Relaxed surfaces of SiBe2Se4 (I-4)

Miller indices refer to the conventional cell with roughly a = 5.2 Å, c = 10.3 Å. A slab's termination, or an adsorbate's site, needn't be the most stable one. Unless it was free, the lattice is the bulk crystal's, which may come from another functional.

A (001) slab (12 Be, 24 Se and 6 Si atoms), relaxed in r2SCAN+rVV10 with the first 16 atoms held:
42
Lattice="7.2861 0 0 0 7.2861 0 0 0 29.5708" pbc="T T F"
Be 5.465 1.822 12.174
Be 1.822 5.465 12.174
Se 0.031 1.84 13.421
Se 3.612 1.803 13.421
Se 7.255 5.446 13.421
Se 3.674 5.483 13.421
Si 0 0 14.785
Be 3.643 0 14.785
Be 0 3.643 14.785
Si 3.643 3.643 14.785
Se 5.446 0.031 16.149
Se 5.483 3.612 16.149
Se 1.803 3.674 16.149
Se 1.84 7.255 16.149
Be 1.822 1.822 17.397
Be 5.465 5.465 17.397
Se 0.042 1.745 8.11
Se 3.601 1.898 8.11
Se 7.273 5.415 8.228
Se 3.657 5.515 8.228
Be 5.465 5.465 9.384
Be 0.077 0.068 9.508
Si 3.494 0.17 9.469
Si 0.149 3.473 9.469
Be 3.566 3.575 9.508
Se 5.528 3.664 10.854
Se 5.402 7.265 10.854
Se 1.758 0.066 10.974
Se 1.885 3.577 10.974
Se 3.577 5.401 18.597
Se 0.066 5.528 18.597
Se 3.664 1.759 18.717
Se 7.265 1.884 18.717
Be 3.575 3.72 20.062
Si 0.17 3.791 20.102
Si 3.473 7.138 20.102
Be 0.068 7.209 20.062
Be 5.465 1.822 20.186
Se 5.414 0.014 21.342
Se 5.515 3.629 21.342
Se 1.898 3.685 21.462
Se 1.745 7.244 21.462

A (110) slab (16 Be, 32 Se and 8 Si atoms), relaxed in r2SCAN+rVV10:
56
Lattice="7.2861 0 0 0 10.4472 0 0 0 28.5098" pbc="T T F"
Se 0.347 9.325 6.722
Se 3.851 3.902 6.797
Be 1.283 7.759 7.512
Se 5.523 1.263 8.341
Si 3.797 4.962 8.608
Se 1.898 1.413 8.695
Se 5.494 6.602 8.698
Si 0.042 10.426 8.728
Se 1.848 6.377 8.883
Be 3.808 0.363 9.179
Be 7.238 5.451 9.255
Be 1.872 2.614 10.567
Se 7.22 3.796 10.647
Se 3.701 3.851 10.641
Be 5.515 7.847 10.575
Se 0.084 9.063 10.6
Se 3.649 9.107 10.57
Se 5.486 1.326 12.377
Se 1.808 1.35 12.439
Be 3.655 5.209 12.408
Se 1.839 6.558 12.425
Se 5.451 6.587 12.445
Be 0.017 10.422 12.389
Si 7.277 5.201 12.479
Si 3.638 10.424 12.458
Be 5.47 2.583 14.233
Se 3.621 3.839 14.217
Se 7.259 9.064 14.202
Se 0.027 3.84 14.307
Be 1.816 7.807 14.277
Se 3.665 9.063 14.293
Si 0.009 10.424 16.031
Se 5.447 1.334 16.085
Se 1.835 1.363 16.065
Si 3.648 5.2 16.052
Be 7.269 5.198 16.121
Se 1.8 6.549 16.133
Se 5.479 6.574 16.071
Be 3.631 10.432 16.102
Be 1.772 2.623 17.935
Se 7.202 3.839 17.91
Se 3.637 3.884 17.94
Be 5.414 7.837 17.943
Se 0.067 9.02 17.863
Se 3.585 9.074 17.869
Be 0.048 0.227 19.255
Be 3.478 5.587 19.331
Se 5.438 1.153 19.627
Se 1.792 1.379 19.812
Si 7.244 5.203 19.781
Se 5.388 6.636 19.814
Si 3.489 10.186 19.902
Se 1.763 6.487 20.169
Be 6.003 2.535 20.997
Se 3.435 9.126 21.713
Se 6.939 4.102 21.788

A (001) slab (6 Be, 12 Se and 3 Si atoms), relaxed in r2SCAN+rVV10 with the first 7 atoms held:
21
Lattice="5.1521 0 0 0 5.1521 0 0 0 28.3231" pbc="T T F"
Be 2.576 0 12.174
Se 3.873 1.323 13.421
Se 1.279 3.829 13.421
Si 0 0 14.785
Be 2.576 2.576 14.785
Se 1.323 1.279 16.149
Se 3.829 3.873 16.149
Be 0 2.576 7.979
Se 3.806 1.084 8.059
Se 1.346 4.068 8.059
Si 2.576 2.576 9.52
Be 0 0 9.554
Se 1.219 1.31 10.91
Se 3.933 3.842 10.91
Be 0 2.576 17.47
Se 3.84 1.251 18.632
Se 1.312 3.901 18.632
Be 0 0 20.026
Si 2.576 2.576 20.056
Se 1.323 1.222 21.387
Se 3.829 3.93 21.387

A (103) slab (8 Be, 16 Se and 4 Si atoms), relaxed in r2SCAN+rVV10 with the first 12 atoms held:
28
Lattice="5.1521 0 0 -2.576 9.3279 0 0 0 24.7912" pbc="T T F"
Be 2.576 3.716 10.239
Se 1.279 5.518 10.668
Be 2.576 7.313 10.96
Se 1.253 9.086 11.268
Si 0 1.582 11.682
Se 3.873 3.442 12.071
Se -1.253 6.938 12.72
Be 0 8.776 13.124
Se 1.279 1.25 13.553
Be 2.576 3.045 13.846
Se 1.253 4.817 14.153
Si 2.576 6.641 14.567
Se 1.158 6.276 6.91
Se 4.043 0.589 7.316
Be 2.178 8.01 7.758
Be -0.251 2.095 8.391
Se 3.796 3.992 8.379
Si 0 5.845 8.729
Se -1.274 7.72 9.229
Se 1.357 1.846 9.88
Se 1.358 8.552 14.977
Se 3.914 2.644 15.625
Be 0.03 4.568 16.026
Be -0.198 8.193 16.372
Se -1.318 6.334 16.512
Si 2.216 2.409 17.067
Se 1.569 0.398 17.657
Se 1.114 4.063 17.947

A (101) slab (6 Be, 12 Se and 3 Si atoms), relaxed in r2SCAN+rVV10 with the first 9 atoms held:
21
Lattice="5.1521 0 0 -2.576 5.8243 0 0 0 27.2418" pbc="T T F"
Se -1.297 4.184 11.05
Be 0 2.406 11.571
Se 3.899 0.609 12.13
Se 1.297 3.075 13.298
Si 2.576 1.267 13.881
Se -1.323 5.302 14.425
Be 0 3.609 15.036
Se 3.856 1.905 15.671
Be 0 0.127 16.191
Se 3.682 3.048 7.425
Se 1.188 5.345 8.629
Be -0.135 3.622 8.965
Si 2.54 3.607 9.215
Se 1.181 1.819 9.761
Be 2.641 0.09 10.464
Se 1.329 4.171 16.692
Se 1.3 0.766 17.825
Si -0.011 4.745 18.56
Be -0.326 1.177 19.199
Se -1.309 3.042 19.175
Se 1.194 5.489 20.264
